Relaxed structures from a DFT study of an adatom of Hf on free-standing monolayer 1T-SnS2

They can include metastable forms and reference structures, such as a clean host or a free molecule. Learned potentials proposed many of the starting structures, and made any amorphous part.

A slab (HfS72Sn36, charge -2), relaxed in HSE06:
109
Lattice="21.9573 0 0 -10.9787 19.0156 0 0 0 19" pbc="T T F"
S 20.128 1.055 7.208
S 1.93 1.178 8.328
S 16.368 1.178 8.327
S 0.156 4.251 8.327
S 18.142 4.251 8.326
S -1.83 13.733 8.34
S 7.374 16.755 8.327
S 10.924 16.755 8.327
S 5.468 1.043 8.418
S 12.83 1.043 8.417
S 9.149 1.057 8.383
S 7.31 4.221 8.406
S 10.988 4.221 8.406
S -1.83 7.411 8.361
S 1.808 7.383 8.416
S 5.481 7.389 8.406
S 9.149 7.395 8.407
S 12.817 7.389 8.406
S 16.49 7.384 8.416
S -3.662 10.567 8.356
S 0.002 10.567 8.356
S 3.66 10.564 8.383
S 7.319 10.574 8.406
S 10.978 10.574 8.406
S 14.637 10.564 8.383
S -5.488 13.73 8.356
S 1.828 13.73 8.356
S 5.488 13.758 8.417
S 12.809 13.759 8.417
S -7.305 16.895 8.363
S -3.657 16.903 8.356
S -0.003 16.903 8.356
S 3.645 16.895 8.362
S 3.621 4.203 8.483
S 14.676 4.203 8.482
S 9.149 13.777 8.482
Sn 18.486 0.109 9.068
Sn 21.768 0.109 9.067
Sn 20.127 2.956 9.072
Sn 9.149 3.163 9.843
Sn -5.481 9.502 9.83
Sn -1.83 9.503 9.808
Sn 1.821 9.502 9.83
Sn 5.484 9.51 9.843
Sn 12.813 9.51 9.842
Sn -7.319 12.687 9.83
Sn -3.66 12.677 9.795
Sn 0 12.677 9.795
Sn 3.659 12.687 9.83
Sn -5.494 15.849 9.809
Sn -1.83 15.846 9.795
Sn 1.834 15.849 9.809
Sn -3.669 19.01 9.83
Sn 0.009 19.01 9.83
Sn 5.471 3.158 9.87
Sn 12.827 3.158 9.87
Sn -3.608 6.32 9.884
Sn -0.051 6.32 9.885
Sn 3.641 6.327 9.87
Sn 7.311 6.334 9.854
Sn 10.986 6.334 9.854
Sn 14.656 6.327 9.869
Sn 9.149 9.517 9.854
Sn 7.319 12.698 9.87
Sn 10.978 12.698 9.87
Sn -9.139 15.901 9.887
Sn 5.479 15.9 9.886
Sn -7.361 18.979 9.888
Sn 3.701 18.979 9.887
Sn 1.771 3.135 10.046
Sn 16.526 3.135 10.046
Sn 9.149 15.914 10.045
S -1.83 5.275 11.217
S -1.83 11.632 11.245
S -3.649 14.784 11.246
S -0.01 14.784 11.246
S -9.152 17.961 11.222
S 5.493 17.961 11.221
Hf 20.128 1.056 11.28
S 3.716 2.088 11.348
S 7.334 2.107 11.293
S 10.963 2.107 11.293
S 14.582 2.088 11.347
S 1.836 5.344 11.347
S 5.505 5.291 11.317
S 9.149 5.281 11.296
S 12.793 5.291 11.317
S 16.462 5.344 11.347
S -3.656 8.493 11.282
S -0.004 8.493 11.283
S 3.662 8.467 11.293
S 7.318 8.452 11.296
S 10.979 8.452 11.296
S 14.635 8.467 11.292
S -5.481 11.625 11.262
S 1.821 11.625 11.262
S 5.477 11.61 11.293
S 9.149 11.603 11.317
S 12.821 11.61 11.293
S -7.281 14.771 11.284
S 3.621 14.771 11.283
S 7.269 14.754 11.347
S 11.028 14.754 11.347
S -5.454 17.935 11.284
S -1.83 17.949 11.262
S 1.794 17.935 11.284
S 0.232 2.246 11.792
S 18.066 2.246 11.792
S 9.148 17.691 11.791

A slab (HfS72Sn36, charge -1, net moment 1 μB), relaxed in HSE06:
109
Lattice="21.9573 0 0 -10.9787 19.0156 0 0 0 19" pbc="T T F"
S 1.99 1.101 7.682
S 19.995 1.133 7.716
S 11.02 16.742 7.682
S 5.54 1.065 7.853
S 9.157 1.052 7.861
S 12.807 1.053 7.861
S 16.428 1.052 7.856
S -0.023 4.222 7.917
S 7.332 4.239 7.861
S 10.981 4.232 7.862
S 14.622 4.235 7.851
S 3.696 4.269 7.868
S 18.282 4.263 7.855
S -1.822 7.389 7.881
S 1.829 7.391 7.884
S 5.488 7.397 7.874
S 9.153 7.393 7.868
S 12.804 7.39 7.862
S 16.471 7.399 7.86
S 10.974 10.547 7.861
S -3.656 10.568 7.865
S 0.005 10.574 7.872
S 3.652 10.569 7.87
S 7.317 10.564 7.874
S 14.646 10.56 7.861
S -5.489 13.733 7.875
S -1.823 13.73 7.87
S 1.824 13.725 7.872
S 5.493 13.736 7.884
S 9.13 13.68 7.868
S 12.827 13.686 7.853
S -7.338 16.914 7.919
S -3.659 16.903 7.875
S -0.002 16.898 7.865
S 3.669 16.899 7.881
S 7.311 16.924 7.917
Sn -10.961 19.006 8.55
Sn 3.745 0.033 9.317
Sn 7.351 0.002 9.318
Sn 10.98 -0.002 9.317
Sn 18.216 0.024 9.331
Sn 1.893 3.219 9.341
Sn 5.522 3.19 9.317
Sn 9.159 3.175 9.32
Sn 12.803 3.173 9.316
Sn 16.441 3.185 9.305
Sn 20.066 3.229 9.33
Sn 7.327 6.345 9.329
Sn 10.979 6.338 9.321
Sn 14.633 6.342 9.316
Sn -3.671 6.364 9.321
Sn 3.674 6.362 9.335
Sn -5.487 9.508 9.317
Sn -1.827 9.511 9.322
Sn 1.832 9.511 9.326
Sn 5.489 9.508 9.329
Sn 9.148 9.498 9.329
Sn 12.809 9.497 9.32
Sn -7.305 12.649 9.318
Sn 10.977 12.639 9.318
Sn -3.655 12.675 9.319
Sn 0.002 12.676 9.323
Sn 3.658 12.674 9.326
Sn 7.306 12.653 9.335
Sn -1.826 15.844 9.319
Sn 1.829 15.843 9.322
Sn 9.138 15.767 9.341
Sn 12.823 15.756 9.317
Sn 3.632 19.013 9.321
Sn 0.005 6.352 9.36
Sn -5.475 15.839 9.352
Sn 5.48 15.836 9.36
S 3.722 2.097 10.801
S 7.336 2.114 10.77
S 10.984 2.115 10.772
S 14.624 2.114 10.767
S 18.275 2.127 10.787
S -1.87 5.327 10.797
S 1.87 5.339 10.808
S 5.502 5.291 10.782
S 9.163 5.29 10.776
S 12.802 5.286 10.769
S 16.46 5.294 10.767
S 7.329 8.446 10.785
S 10.98 8.435 10.776
S 14.64 8.446 10.772
S -3.67 8.457 10.778
S 0.003 8.463 10.793
S 3.665 8.455 10.787
S -5.487 11.614 10.776
S -1.827 11.626 10.775
S 1.825 11.624 10.78
S 5.489 11.615 10.787
S 9.148 11.606 10.782
S 12.816 11.606 10.77
S -7.313 14.734 10.785
S 7.29 14.728 10.808
S 11.024 14.744 10.801
S -3.644 14.782 10.788
S -0.003 14.785 10.775
S 3.651 14.782 10.793
S -5.438 17.982 10.785
S -1.823 17.961 10.776
S 1.82 17.966 10.778
S 5.43 17.972 10.797
S -8.905 17.819 11.044
S -0.043 2.342 11.074
S 8.93 17.882 11.074
Hf -10.96 19.005 11.318

A slab (HfS72Sn36, charge +2), relaxed in rev-vdW-DF2:
109
Lattice="22.0974 0 0 -11.0487 19.1369 0 0 0 19" pbc="T T F"
S 1.987 1.146 7.626
S 20.111 1.146 7.627
S 11.049 16.842 7.629
S 5.559 1.073 7.71
S 9.217 1.061 7.724
S 12.883 1.06 7.725
S 16.54 1.073 7.712
S 3.71 4.276 7.709
S 7.388 4.264 7.7
S 11.05 4.253 7.709
S 14.71 4.264 7.7
S 18.389 4.275 7.709
S 9.208 7.441 7.708
S 12.889 7.441 7.707
S 16.571 7.45 7.72
S 5.528 7.45 7.721
S -3.679 10.634 7.741
S 3.681 10.634 7.743
S 7.36 10.626 7.722
S 11.049 10.607 7.699
S 14.738 10.626 7.72
S 9.2 13.787 7.711
S 12.898 13.787 7.71
S 0.001 17.007 7.746
S 0.001 4.196 7.803
S -1.827 7.431 7.751
S 1.829 7.431 7.752
S 0.001 10.631 7.752
S -5.526 13.839 7.753
S -1.842 13.822 7.754
S 1.843 13.822 7.755
S 5.527 13.839 7.755
S -7.414 17.038 7.805
S -3.698 17.004 7.754
S 3.7 17.004 7.757
S 7.414 17.038 7.808
Sn 0 0 8.582
Sn 3.789 0.041 9.205
Sn 7.409 0.001 9.219
Sn 11.049 -0.001 9.221
Sn 14.689 0.001 9.222
Sn 18.309 0.041 9.209
Sn 5.583 3.223 9.184
Sn 9.224 3.196 9.203
Sn 12.874 3.197 9.204
Sn 16.515 3.223 9.184
Sn 1.931 3.26 9.205
Sn 20.168 3.26 9.205
Sn -3.705 6.415 9.215
Sn 3.706 6.415 9.217
Sn 7.381 6.389 9.202
Sn 11.049 6.379 9.199
Sn 14.717 6.39 9.2
Sn 9.206 9.55 9.202
Sn -5.523 9.569 9.216
Sn -1.841 9.579 9.234
Sn 1.841 9.579 9.235
Sn 5.524 9.568 9.218
Sn 12.893 9.55 9.201
Sn -7.345 12.72 9.217
Sn 7.346 12.72 9.219
Sn 11.049 12.69 9.184
Sn -3.673 12.753 9.235
Sn 0.001 12.758 9.243
Sn 3.674 12.753 9.238
Sn 9.191 15.835 9.209
Sn 12.907 15.835 9.208
Sn -1.832 15.941 9.238
Sn 1.833 15.941 9.24
Sn 0.001 6.412 9.263
Sn -5.495 15.931 9.266
Sn 5.496 15.931 9.269
S 3.69 2.13 10.686
S 7.367 2.136 10.691
S 11.049 2.129 10.699
S 14.731 2.137 10.692
S 18.409 2.131 10.687
S -1.867 5.32 10.718
S 1.869 5.319 10.718
S 5.534 5.312 10.69
S 9.209 5.317 10.688
S 12.889 5.318 10.687
S 16.565 5.313 10.689
S -3.687 8.509 10.714
S 0 8.513 10.736
S 3.687 8.509 10.716
S 7.369 8.504 10.697
S 11.05 8.503 10.687
S 14.73 8.504 10.696
S -5.522 11.688 10.715
S -1.842 11.693 10.727
S 1.842 11.693 10.729
S 5.523 11.688 10.717
S 9.215 11.688 10.691
S 12.883 11.688 10.69
S -7.375 14.858 10.72
S -3.676 14.879 10.739
S 0 14.884 10.73
S 3.676 14.879 10.741
S 7.377 14.858 10.723
S 11.05 14.875 10.688
S -5.508 18.095 10.72
S -1.836 18.075 10.719
S 1.836 18.075 10.72
S 5.509 18.095 10.724
S 0.001 2.344 10.944
S -9.018 17.965 10.946
S 9.021 17.965 10.947
Hf 0.002 0 11.374

A slab (HfS128Sn64, charge +2), relaxed in r2SCAN+rVV10:
193
Lattice="29.2413 0 0 -14.6207 25.3237 0 0 0 19" pbc="T T F"
S 1.974 1.138 7.665
S 23.725 1.068 7.747
S 27.27 1.138 7.663
S 7.336 4.236 7.742
S 18.265 4.224 7.747
S 21.905 4.235 7.735
S 25.559 4.243 7.747
S 16.445 7.388 7.747
S 20.095 7.393 7.746
S 14.62 10.549 7.75
S 14.621 16.853 7.741
S 14.622 23.045 7.665
S 5.518 1.068 7.753
S 9.152 1.057 7.76
S 12.796 1.055 7.759
S 16.444 1.055 7.756
S 20.089 1.057 7.754
S 0.001 4.164 7.841
S 3.685 4.244 7.753
S 10.975 4.224 7.751
S 14.62 4.222 7.751
S -1.815 7.372 7.781
S 1.818 7.373 7.785
S 5.492 7.397 7.76
S 9.146 7.393 7.753
S 12.795 7.388 7.75
S 23.751 7.397 7.752
S -3.652 10.549 7.763
S 0.002 10.545 7.774
S 3.654 10.548 7.77
S 7.313 10.554 7.762
S 10.966 10.551 7.755
S 18.274 10.552 7.75
S 21.928 10.555 7.754
S -5.482 13.719 7.762
S -1.826 13.716 7.766
S 1.828 13.715 7.768
S 5.483 13.717 7.766
S 9.137 13.713 7.76
S 12.791 13.706 7.752
S 16.45 13.707 7.75
S 20.105 13.714 7.757
S -7.312 16.887 7.77
S -3.656 16.885 7.77
S 0 16.883 7.768
S 3.656 16.884 7.768
S 7.313 16.885 7.768
S 10.961 16.869 7.758
S 18.281 16.87 7.759
S -1.83 20.048 7.771
S 1.829 20.048 7.768
S 12.788 20.011 7.751
S 16.455 20.011 7.753
S -9.143 20.064 7.788
S -5.488 20.051 7.78
S 5.488 20.05 7.774
S 9.145 20.063 7.783
S -11.013 23.241 7.844
S -7.327 23.21 7.788
S -3.66 23.213 7.771
S -0.001 23.212 7.765
S 3.659 23.213 7.766
S 7.328 23.21 7.781
S 11.015 23.241 7.84
Sn 0.001 -0.001 8.574
Sn 3.766 0.037 9.233
Sn 7.367 0.002 9.236
Sn 10.989 0 9.232
Sn 14.621 -0.001 9.228
Sn 18.253 0 9.227
Sn 21.875 0.002 9.229
Sn 25.475 0.037 9.228
Sn 1.915 3.243 9.231
Sn 5.55 3.204 9.207
Sn 9.171 3.177 9.221
Sn 12.803 3.169 9.224
Sn 16.438 3.169 9.222
Sn 20.071 3.177 9.215
Sn 23.692 3.204 9.2
Sn 27.327 3.243 9.228
Sn 10.979 6.338 9.221
Sn 14.621 6.334 9.219
Sn 18.263 6.338 9.216
Sn -3.685 6.379 9.228
Sn 3.686 6.379 9.235
Sn 7.337 6.353 9.223
Sn 21.905 6.354 9.214
Sn -5.494 9.517 9.224
Sn -1.831 9.518 9.239
Sn 1.832 9.518 9.243
Sn 5.495 9.517 9.233
Sn 9.147 9.503 9.227
Sn 12.796 9.495 9.221
Sn 16.446 9.495 9.218
Sn 20.095 9.503 9.22
Sn 14.621 12.647 9.22
Sn -7.309 12.662 9.226
Sn -3.655 12.67 9.23
Sn 0 12.672 9.237
Sn 3.655 12.67 9.235
Sn 7.31 12.662 9.232
Sn 10.964 12.651 9.226
Sn 18.278 12.651 9.222
Sn -9.126 15.807 9.231
Sn -5.476 15.824 9.234
Sn -1.825 15.829 9.235
Sn 1.825 15.828 9.235
Sn 5.476 15.824 9.234
Sn 9.126 15.807 9.231
Sn 12.787 15.793 9.221
Sn 16.455 15.793 9.221
Sn -10.939 18.942 9.236
Sn 10.94 18.942 9.233
Sn 14.621 18.916 9.206
Sn -7.293 18.979 9.247
Sn -3.646 18.987 9.242
Sn 0 18.99 9.236
Sn 3.646 18.987 9.238
Sn 7.294 18.979 9.241
Sn 12.77 22.043 9.23
Sn 16.472 22.044 9.232
Sn -5.462 22.15 9.247
Sn -1.821 22.154 9.236
Sn 1.821 22.154 9.233
Sn 5.462 22.15 9.24
Sn 0 6.373 9.275
Sn -9.102 22.137 9.28
Sn 9.102 22.137 9.274
S 3.658 2.112 10.688
S 7.316 2.119 10.69
S 10.97 2.112 10.695
S 14.622 2.11 10.693
S 18.273 2.111 10.69
S 21.926 2.119 10.683
S 25.582 2.113 10.684
S -1.857 5.29 10.712
S 1.855 5.29 10.716
S 5.493 5.276 10.69
S 9.143 5.278 10.688
S 12.795 5.277 10.689
S 16.448 5.277 10.686
S 20.1 5.278 10.681
S 23.748 5.276 10.682
S 7.313 8.444 10.697
S 10.968 8.441 10.691
S 14.622 8.441 10.687
S 18.275 8.441 10.685
S 21.929 8.443 10.688
S -3.662 8.452 10.701
S -0.001 8.454 10.724
S 3.661 8.453 10.708
S -5.483 11.61 10.696
S -1.829 11.611 10.704
S 1.827 11.612 10.708
S 5.483 11.611 10.703
S 9.138 11.607 10.697
S 12.794 11.605 10.69
S 16.449 11.604 10.688
S 20.104 11.606 10.691
S -7.306 14.768 10.7
S -3.653 14.772 10.702
S 0 14.774 10.704
S 3.654 14.773 10.704
S 7.307 14.77 10.702
S 10.965 14.769 10.695
S 14.621 14.767 10.687
S 18.277 14.767 10.693
S -9.131 17.925 10.709
S -5.478 17.933 10.71
S -1.825 17.936 10.706
S 1.826 17.936 10.705
S 5.479 17.935 10.707
S 9.131 17.927 10.706
S 12.798 17.929 10.688
S 16.443 17.928 10.689
S -10.968 21.071 10.718
S -7.299 21.096 10.73
S -3.649 21.101 10.711
S 0.001 21.101 10.704
S 3.651 21.101 10.706
S 7.299 21.097 10.724
S 10.967 21.072 10.714
S 14.62 21.1 10.688
S -9.112 24.286 10.718
S -5.469 24.269 10.71
S -1.822 24.267 10.702
S 1.825 24.267 10.699
S 5.47 24.269 10.703
S 9.111 24.286 10.712
S -0.001 2.342 10.94
S -12.593 24.153 10.942
S 12.592 24.153 10.94
Hf -0.001 0 11.337

A slab (HfS72Sn36, charge +1, net moment 1 μB), relaxed in rev-vdW-DF2:
109
Lattice="22.0974 0 0 -11.0487 19.1369 0 0 0 19" pbc="T T F"
S 1.989 1.129 7.627
S 11.069 16.85 7.628
S 5.564 1.078 7.734
S 9.216 1.057 7.746
S 12.884 1.06 7.745
S 16.541 1.059 7.734
S 20.116 1.145 7.651
S 3.718 4.285 7.741
S 7.381 4.27 7.731
S 11.054 4.256 7.735
S 14.709 4.265 7.724
S 18.402 4.282 7.735
S 9.209 7.441 7.738
S 12.889 7.436 7.734
S 16.573 7.449 7.745
S 11.042 10.609 7.729
S 14.742 10.627 7.745
S 9.195 13.776 7.739
S 12.898 13.78 7.733
S -0.015 4.217 7.825
S -1.826 7.429 7.776
S 1.834 7.435 7.779
S 5.526 7.446 7.753
S -3.683 10.636 7.764
S 0.005 10.636 7.775
S 3.674 10.636 7.768
S 7.363 10.629 7.752
S -5.526 13.828 7.773
S -1.841 13.821 7.774
S 1.84 13.814 7.775
S 5.525 13.832 7.778
S -7.414 17.037 7.822
S -3.69 17.009 7.773
S -0.005 17.008 7.764
S 3.7 17.004 7.775
S 7.387 17.04 7.823
Sn -11.04 19.132 8.585
Sn 3.784 0.044 9.228
Sn 7.406 0.003 9.241
Sn 11.049 -0.001 9.241
Sn 14.693 -0.001 9.242
Sn 18.313 0.033 9.238
Sn 5.578 3.222 9.218
Sn 9.224 3.197 9.23
Sn 12.879 3.194 9.226
Sn 16.526 3.216 9.209
Sn 1.926 3.255 9.239
Sn 20.176 3.26 9.239
Sn -3.701 6.413 9.242
Sn 3.705 6.413 9.25
Sn 7.38 6.389 9.235
Sn 11.05 6.378 9.226
Sn 14.722 6.386 9.226
Sn -5.523 9.568 9.241
Sn 5.524 9.569 9.249
Sn 9.205 9.552 9.233
Sn 12.892 9.551 9.229
Sn 7.346 12.723 9.248
Sn 11.047 12.696 9.215
Sn 14.75 12.722 9.24
Sn 9.191 15.842 9.237
Sn 12.905 15.838 9.227
Sn 0.005 6.408 9.29
Sn -1.839 9.577 9.258
Sn 1.842 9.578 9.261
Sn -3.675 12.754 9.256
Sn 0 12.758 9.264
Sn 3.674 12.752 9.26
Sn -5.501 15.935 9.284
Sn -1.835 15.943 9.256
Sn 1.834 15.941 9.257
Sn 5.5 15.93 9.288
S 3.716 2.119 10.723
S 7.37 2.133 10.717
S 11.057 2.127 10.721
S 14.725 2.131 10.714
S 18.414 2.128 10.718
S -1.871 5.332 10.747
S 5.537 5.316 10.723
S 9.216 5.323 10.717
S 12.89 5.316 10.711
S 16.566 5.319 10.714
S -3.693 8.507 10.739
S 3.685 8.507 10.746
S 7.376 8.501 10.729
S 11.047 8.496 10.716
S 14.736 8.499 10.721
S -5.523 11.688 10.738
S -1.842 11.699 10.749
S 5.524 11.692 10.745
S 9.213 11.685 10.721
S 12.886 11.688 10.715
S -7.382 14.848 10.741
S -0.005 14.883 10.749
S 11.073 14.862 10.72
S -5.501 18.106 10.742
S -1.836 18.076 10.738
S 1.834 18.081 10.739
S 5.495 18.09 10.747
S 1.874 5.339 10.753
S 0.006 8.512 10.763
S 1.841 11.695 10.752
S 7.359 14.846 10.751
S -3.671 14.878 10.758
S 3.679 14.876 10.761
S -0.026 2.338 10.982
S -9 17.952 10.972
S 9.012 17.992 10.98
Hf -11.038 19.131 11.373

A slab (HfS128Sn64, charge +1, net moment 1 μB), relaxed in r2SCAN+rVV10:
193
Lattice="29.2413 0 0 -14.6207 25.3237 0 0 0 19" pbc="T T F"
S 1.981 1.118 7.662
S 27.272 1.141 7.703
S 10.966 10.549 7.746
S 12.793 13.707 7.747
S 14.646 23.053 7.657
S 5.525 1.07 7.774
S 9.156 1.052 7.782
S 12.802 1.05 7.791
S 16.447 1.05 7.802
S 20.091 1.055 7.808
S 23.723 1.058 7.801
S 7.329 4.235 7.761
S 10.979 4.219 7.766
S 14.628 4.216 7.78
S 18.276 4.22 7.796
S 21.912 4.234 7.8
S 3.684 4.254 7.786
S 25.568 4.254 7.808
S -1.819 7.383 7.84
S 1.815 7.385 7.823
S 5.483 7.398 7.777
S 9.144 7.39 7.754
S 12.802 7.382 7.756
S 16.456 7.382 7.776
S 20.106 7.388 7.8
S 23.755 7.399 7.819
S 14.629 10.545 7.755
S 18.286 10.547 7.783
S -3.653 10.555 7.831
S -0.004 10.556 7.828
S 3.643 10.556 7.796
S 7.306 10.557 7.761
S 21.937 10.554 7.812
S -5.477 13.717 7.822
S -1.83 13.719 7.831
S 1.817 13.72 7.815
S 5.471 13.721 7.782
S 9.13 13.714 7.755
S 16.458 13.704 7.763
S 20.115 13.71 7.795
S -7.305 16.883 7.811
S -3.653 16.884 7.828
S -0.007 16.884 7.826
S 3.644 16.886 7.807
S 7.298 16.887 7.782
S 10.956 16.874 7.763
S 14.62 16.858 7.751
S 18.29 16.868 7.779
S -5.481 20.047 7.82
S -1.83 20.044 7.824
S 1.822 20.047 7.82
S 5.475 20.048 7.81
S 12.78 20.008 7.771
S 16.459 20.006 7.767
S -9.135 20.054 7.81
S 9.133 20.059 7.804
S -7.314 23.209 7.811
S -3.655 23.209 7.808
S 0 23.209 7.812
S 3.651 23.211 7.814
S 7.317 23.21 7.823
S -0.019 4.197 7.874
S -11.004 23.237 7.859
S 10.977 23.244 7.861
Sn -14.609 25.318 8.577
Sn 5.537 3.202 9.236
Sn 9.165 3.178 9.238
Sn 12.803 3.169 9.247
Sn 10.977 6.339 9.224
Sn 14.623 6.333 9.238
Sn 7.332 6.353 9.232
Sn 5.493 9.515 9.245
Sn 9.145 9.503 9.219
Sn 12.796 9.495 9.217
Sn 16.448 9.494 9.238
Sn 14.62 12.649 9.22
Sn 7.309 12.663 9.231
Sn 10.963 12.653 9.214
Sn 18.277 12.652 9.249
Sn 9.126 15.81 9.232
Sn 12.785 15.798 9.221
Sn 16.45 15.798 9.232
Sn 10.94 18.949 9.249
Sn 14.616 18.928 9.224
Sn 16.466 22.05 9.247
Sn 3.758 0.039 9.252
Sn 7.359 0.006 9.257
Sn 10.985 0.002 9.262
Sn 14.621 -0.001 9.27
Sn 25.485 0.025 9.278
Sn 1.904 3.235 9.273
Sn 16.443 3.167 9.262
Sn 20.082 3.172 9.273
Sn 23.712 3.192 9.265
Sn 27.341 3.24 9.285
Sn 18.269 6.335 9.26
Sn 21.915 6.346 9.279
Sn -3.677 6.373 9.294
Sn 0.005 6.367 9.323
Sn 3.681 6.374 9.266
Sn -5.49 9.513 9.291
Sn -1.828 9.514 9.302
Sn 1.832 9.516 9.283
Sn 20.099 9.5 9.268
Sn -7.31 12.662 9.279
Sn -3.654 12.668 9.297
Sn 0.001 12.671 9.294
Sn 3.655 12.669 9.264
Sn -9.13 15.81 9.263
Sn -5.479 15.825 9.289
Sn -1.827 15.829 9.298
Sn 1.825 15.828 9.285
Sn 5.476 15.824 9.256
Sn 18.295 18.948 9.252
Sn -7.3 18.983 9.28
Sn -3.65 18.99 9.293
Sn -0.001 18.991 9.292
Sn 3.648 18.988 9.281
Sn 7.295 18.979 9.264
Sn -9.111 22.143 9.299
Sn 5.467 22.15 9.283
Sn 9.109 22.136 9.305
Sn 12.771 22.057 9.26
Sn -5.469 22.154 9.28
Sn -1.824 22.156 9.282
Sn 1.822 22.154 9.283
Sn 3.637 25.321 9.278
Sn 7.263 25.321 9.281
S 3.692 2.1 10.727
S 7.324 2.125 10.709
S 10.972 2.119 10.717
S 14.617 2.116 10.728
S 18.269 2.112 10.739
S 21.92 2.113 10.742
S 25.586 2.108 10.742
S 5.505 5.286 10.713
S 9.15 5.289 10.697
S 12.793 5.283 10.702
S 16.441 5.282 10.72
S 20.094 5.279 10.737
S 23.748 5.281 10.748
S 7.325 8.449 10.7
S 10.969 8.446 10.686
S 14.616 8.444 10.697
S 18.266 8.443 10.723
S 21.923 8.445 10.748
S 3.674 8.458 10.735
S 5.495 11.613 10.715
S 9.143 11.606 10.688
S 12.791 11.604 10.683
S 16.44 11.605 10.702
S 20.094 11.608 10.733
S -7.317 14.77 10.746
S 3.663 14.77 10.737
S 7.313 14.762 10.708
S 10.966 14.759 10.69
S 14.613 14.758 10.69
S 18.269 14.764 10.716
S -9.139 17.925 10.736
S 5.483 17.928 10.736
S 9.133 17.915 10.718
S 12.793 17.915 10.699
S 16.44 17.92 10.702
S 10.952 21.05 10.744
S -10.973 21.059 10.733
S 14.646 21.076 10.717
S -9.104 24.295 10.737
S -5.47 24.275 10.737
S -1.827 24.275 10.741
S 1.82 24.269 10.747
S -1.852 5.305 10.771
S 1.867 5.311 10.76
S -3.665 8.455 10.768
S 0.011 8.456 10.775
S -5.489 11.614 10.759
S -1.826 11.615 10.768
S 1.838 11.614 10.75
S -3.657 14.775 10.764
S 0.003 14.775 10.762
S -5.486 17.939 10.756
S -1.828 17.94 10.764
S 1.83 17.937 10.755
S -7.302 21.099 10.758
S -3.656 21.107 10.754
S -0.001 21.105 10.755
S 3.651 21.098 10.752
S 7.302 21.086 10.755
S 5.466 24.268 10.752
S 9.098 24.271 10.758
S -0.03 2.325 10.987
S -12.56 24.131 10.966
S 12.592 24.183 10.979
Hf -14.599 25.308 11.343

A slab (HfS72Sn36), relaxed in r2SCAN+rVV10:
109
Lattice="21.931 0 0 -10.9655 18.9928 0 0 0 19" pbc="T T F"
S 1.993 1.089 7.658
S 19.97 1.131 7.709
S 11.017 16.72 7.663
S 9.148 1.049 7.812
S 16.419 1.039 7.798
S 5.529 1.07 7.804
S 12.787 1.054 7.807
S 7.32 4.24 7.809
S 10.972 4.228 7.808
S 14.597 4.234 7.791
S 3.697 4.259 7.813
S 18.274 4.252 7.793
S -1.815 7.376 7.822
S 1.826 7.384 7.829
S 5.487 7.387 7.823
S 9.14 7.387 7.819
S 12.79 7.379 7.81
S 16.445 7.393 7.804
S 10.954 10.536 7.815
S 14.63 10.547 7.814
S -3.661 10.561 7.816
S 0.008 10.562 7.82
S 3.646 10.559 7.822
S 7.313 10.551 7.828
S -5.485 13.715 7.833
S -1.829 13.719 7.826
S 1.824 13.706 7.824
S 5.486 13.721 7.838
S 9.125 13.662 7.824
S 12.802 13.669 7.809
S -3.654 16.885 7.832
S -0.009 16.883 7.819
S 3.672 16.876 7.831
S -0.033 4.209 7.867
S -7.349 16.904 7.884
S 7.303 16.915 7.877
Sn -10.941 18.979 8.575
Sn 3.751 0.037 9.279
Sn 7.348 0.004 9.287
Sn 10.967 -0.001 9.282
Sn 18.182 0.021 9.291
Sn 1.897 3.223 9.294
Sn 5.525 3.194 9.277
Sn 9.152 3.174 9.284
Sn 12.787 3.169 9.274
Sn 16.416 3.184 9.254
Sn 20.039 3.236 9.285
Sn 7.321 6.34 9.292
Sn 10.967 6.331 9.285
Sn 14.615 6.335 9.274
Sn -3.668 6.362 9.274
Sn 0.007 6.356 9.316
Sn 3.672 6.361 9.295
Sn -5.481 9.496 9.281
Sn -1.824 9.504 9.284
Sn 1.829 9.505 9.289
Sn 5.482 9.497 9.296
Sn 9.135 9.483 9.298
Sn 12.793 9.481 9.288
Sn 7.293 12.633 9.306
Sn 10.962 12.612 9.286
Sn 14.636 12.628 9.29
Sn -3.65 12.659 9.291
Sn 0 12.662 9.291
Sn 3.649 12.657 9.294
Sn 9.123 15.739 9.305
Sn 12.809 15.726 9.282
Sn -5.463 15.816 9.327
Sn -1.822 15.824 9.292
Sn 1.823 15.821 9.29
Sn 5.464 15.809 9.327
Sn 3.621 18.989 9.281
S 7.319 2.115 10.75
S 10.98 2.108 10.749
S 14.61 2.11 10.738
S 18.279 2.111 10.745
S 12.797 5.274 10.743
S 16.445 5.287 10.736
S 14.632 8.43 10.75
S 3.712 2.084 10.766
S -1.858 5.313 10.763
S 1.858 5.329 10.779
S 5.493 5.28 10.759
S 9.149 5.286 10.755
S -3.667 8.444 10.753
S 0.008 8.45 10.769
S 3.652 8.444 10.766
S 7.322 8.433 10.768
S 10.963 8.425 10.759
S -5.476 11.598 10.761
S -1.827 11.613 10.758
S 1.823 11.607 10.762
S 5.477 11.605 10.772
S 9.14 11.594 10.767
S 12.796 11.597 10.755
S -7.32 14.724 10.769
S 7.278 14.72 10.791
S 11.02 14.737 10.774
S -3.635 14.761 10.777
S -0.007 14.767 10.761
S 3.65 14.76 10.777
S -1.818 17.938 10.76
S 1.817 17.948 10.757
S 5.435 17.947 10.772
S -5.445 17.973 10.768
S -0.062 2.326 11.013
S -8.892 17.797 11.003
S 8.924 17.888 11.02
Hf -10.94 18.982 11.342
